Relaxed crystal structures

Ta3Ge (P42/n), relaxed in OFR2:
{"group": "P4_2/n", "origin": 2, "cell": {"a": 10.204, "c": 5.226}, "sites": [["Ta", "8g", 0.0373, 0.5619, 0.235], ["Ta", "8g", 0.1001, 0.2322, 0.0308], ["Ta", "8g", 0.1512, 0.6649, 0.7167], ["Ge", "8g", 0.0467, 0.2216, 0.5339]]}
